Relaxed structures: Fm-3m Pt(110) on F-43m InSb(110)

8 cells of Pt(110) on 3 of InSb(110), with [001] along [1-1-2]; the film is strained by +1.6% and +1.6% in the plane and −1.6% along its normal. The learned potential PET-MAD placed the film on the substrate, for up to three pairs of terminations. DFT then relaxed up to 6 Å on each side of the interface, with the rest of the substrate held and the rest of the film rigid, and the same atoms of each slab alone.

The strained slab of Fm-3m Pt(110) alone (Pt72), relaxed in r2SCAN+rVV10:
72
Lattice="4.6157 6.5275 0 -9.2313 6.5275 0 0 0 24" pbc="T T F"
Pt -1.585 1.781 6.703
Pt -3.893 3.411 6.703
Pt -6.201 5.044 6.703
Pt 0.722 5.044 6.703
Pt -8.509 6.677 6.703
Pt -1.585 6.677 6.703
Pt -3.892 8.308 6.704
Pt -6.2 9.939 6.703
Pt 0.709 2.603 7.816
Pt -1.6 4.234 7.818
Pt -3.907 5.865 7.818
Pt 3.016 5.865 7.817
Pt -6.215 7.497 7.816
Pt 0.709 7.497 7.817
Pt -1.599 9.13 7.817
Pt -3.907 10.762 7.817
Pt -1.638 1.801 9.328
Pt -3.946 3.433 9.328
Pt -6.254 5.065 9.328
Pt 0.67 5.065 9.327
Pt -8.562 6.697 9.328
Pt -1.639 6.697 9.328
Pt -3.946 8.328 9.328
Pt -6.254 9.96 9.328
Pt 0.66 2.62 10.634
Pt -1.648 4.252 10.634
Pt -3.956 5.883 10.635
Pt 2.968 5.884 10.634
Pt -6.264 7.516 10.634
Pt 0.66 7.515 10.635
Pt -1.648 9.147 10.634
Pt -3.956 10.779 10.634
Pt -1.648 1.802 12.014
Pt -3.956 3.434 12.014
Pt -6.264 5.066 12.014
Pt 0.66 5.066 12.014
Pt -8.571 6.698 12.014
Pt -1.648 6.698 12.014
Pt -3.956 8.33 12.014
Pt -6.264 9.961 12.014
Pt 0.662 2.619 13.35
Pt -1.646 4.251 13.35
Pt -3.954 5.883 13.35
Pt 2.97 5.883 13.35
Pt -6.261 7.515 13.35
Pt 0.662 7.515 13.35
Pt -1.646 9.147 13.35
Pt -3.954 10.778 13.35
Pt -1.642 1.805 14.697
Pt -3.95 3.437 14.697
Pt -6.258 5.069 14.697
Pt 0.665 5.069 14.697
Pt -8.566 6.701 14.697
Pt -1.642 6.701 14.697
Pt -3.95 8.333 14.697
Pt -6.258 9.965 14.697
Pt 0.673 2.623 16.202
Pt -1.635 4.255 16.202
Pt -3.943 5.887 16.202
Pt 2.981 5.887 16.202
Pt -6.251 7.519 16.202
Pt 0.673 7.519 16.202
Pt -1.635 9.151 16.202
Pt -3.943 10.783 16.202
Pt -1.632 1.807 17.322
Pt -3.94 3.439 17.322
Pt -6.248 5.071 17.322
Pt 0.676 5.071 17.322
Pt -8.556 6.702 17.322
Pt -1.632 6.703 17.322
Pt -3.94 8.334 17.322
Pt -6.248 9.966 17.322
